Relaxed surfaces of Sb3Ti4Ge3GaTe (P-4m2)

Miller indices refer to the conventional cell with roughly a = 3.7 Å, c = 33.3 Å. A slab's termination, or an adsorbate's site, needn't be the most stable one. Unless it was free, the lattice is the bulk crystal's, which may come from another functional.

A (001) slab (2 Ga, 6 Ge, 6 Sb, 2 Te and 8 Ti atoms), relaxed in RPBE:
24
Lattice="3.7626 0 0 0 3.7626 0 0 0 46.0056" pbc="T T F"
Te 1.881 0 7.215
Ti 0 1.881 8.364
Ga 0 0 10.492
Ge 1.881 1.881 10.491
Ti 1.881 0 12.591
Sb 0 1.881 13.64
Sb 1.881 0 15.625
Ti 0 1.881 16.781
Ge 0 0 18.842
Ge 1.881 1.881 18.839
Ti 1.881 0 20.901
Sb 0 1.881 22.032
Sb 1.881 0 23.973
Ti 0 1.881 25.104
Ge 0 0 27.164
Ge 1.881 1.881 27.167
Ti 1.881 0 29.225
Sb 0 1.881 30.38
Sb 1.881 0 32.365
Ti 0 1.881 33.415
Ga 0 0 35.514
Ge 1.881 1.881 35.515
Ti 1.881 0 37.642
Te 0 1.881 38.791

A (001) slab with Cl added as an adsorbate (1 Cl, 8 Ga, 24 Ge, 24 Sb, 8 Te and 32 Ti atoms), relaxed in RPBE with the first 48 atoms held:
97
Lattice="7.5253 0 0 0 7.5253 0 0 0 46.0056" pbc="T T F"
Te 1.881 0 5.965
Te 5.644 0 5.965
Te 1.881 3.763 5.965
Te 5.644 3.763 5.965
Ti 0 1.881 7.114
Ti 3.763 1.881 7.114
Ti 0 5.644 7.114
Ti 3.763 5.644 7.114
Ga 0 0 9.242
Ga 3.763 0 9.242
Ge 1.881 1.881 9.241
Ge 5.644 1.881 9.241
Ga 0 3.763 9.242
Ga 3.763 3.763 9.242
Ge 1.881 5.644 9.241
Ge 5.644 5.644 9.241
Ti 1.881 0 11.341
Ti 5.644 0 11.341
Ti 1.881 3.763 11.341
Ti 5.644 3.763 11.341
Sb 0 1.881 12.39
Sb 3.763 1.881 12.39
Sb 0 5.644 12.39
Sb 3.763 5.644 12.39
Sb 1.881 0 14.375
Sb 5.644 0 14.375
Sb 1.881 3.763 14.375
Sb 5.644 3.763 14.375
Ti 0 1.881 15.531
Ti 3.763 1.881 15.531
Ti 0 5.644 15.531
Ti 3.763 5.644 15.531
Ge 0 0 17.592
Ge 3.763 0 17.592
Ge 1.881 1.881 17.589
Ge 5.644 1.881 17.589
Ge 0 3.763 17.592
Ge 3.763 3.763 17.592
Ge 1.881 5.644 17.589
Ge 5.644 5.644 17.589
Ti 1.881 0 19.651
Ti 5.644 0 19.651
Ti 1.881 3.763 19.651
Ti 5.644 3.763 19.651
Sb 0 1.881 20.782
Sb 3.763 1.881 20.782
Sb 0 5.644 20.782
Sb 3.763 5.644 20.782
Sb 1.881 0 22.732
Sb 5.644 0 22.732
Sb 1.881 3.763 22.732
Sb 5.644 3.763 22.732
Ti 0 1.881 23.857
Ti 3.763 1.881 23.857
Ti 0 5.645 23.857
Ti 3.763 5.645 23.857
Ge 0.001 0 25.922
Ge 3.762 0 25.922
Ge 1.881 1.88 25.923
Ge 5.644 1.881 25.923
Ge 0 3.763 25.92
Ge 3.763 3.763 25.92
Ge 1.881 5.645 25.923
Ge 5.644 5.645 25.923
Ti 1.881 0 27.984
Ti 5.644 0 27.982
Ti 1.881 3.763 27.979
Ti 5.644 3.763 27.979
Sb 3.763 1.884 29.138
Sb 7.524 1.884 29.138
Sb 3.763 5.642 29.138
Sb 7.524 5.642 29.138
Sb 1.881 0 31.119
Sb 5.644 0 31.117
Sb 1.881 3.763 31.132
Sb 5.644 3.763 31.149
Ti 0.005 1.87 32.175
Ti 3.758 1.87 32.175
Ti 0.005 5.655 32.175
Ti 3.758 5.655 32.175
Ga 0.022 3.763 34.235
Ga 3.74 3.763 34.235
Ga 0.006 0 34.301
Ga 3.757 0 34.301
Ge 1.881 1.869 34.302
Ge 5.644 1.876 34.252
Ge 5.644 5.649 34.252
Ge 1.881 5.656 34.302
Ti 5.644 3.763 36.308
Ti 5.644 0 36.417
Ti 1.881 3.763 36.406
Ti 1.881 0 36.589
Te 3.827 1.951 37.488
Te 7.461 1.951 37.488
Te 3.827 5.575 37.488
Te 7.461 5.575 37.488
Cl 1.881 0 39.153
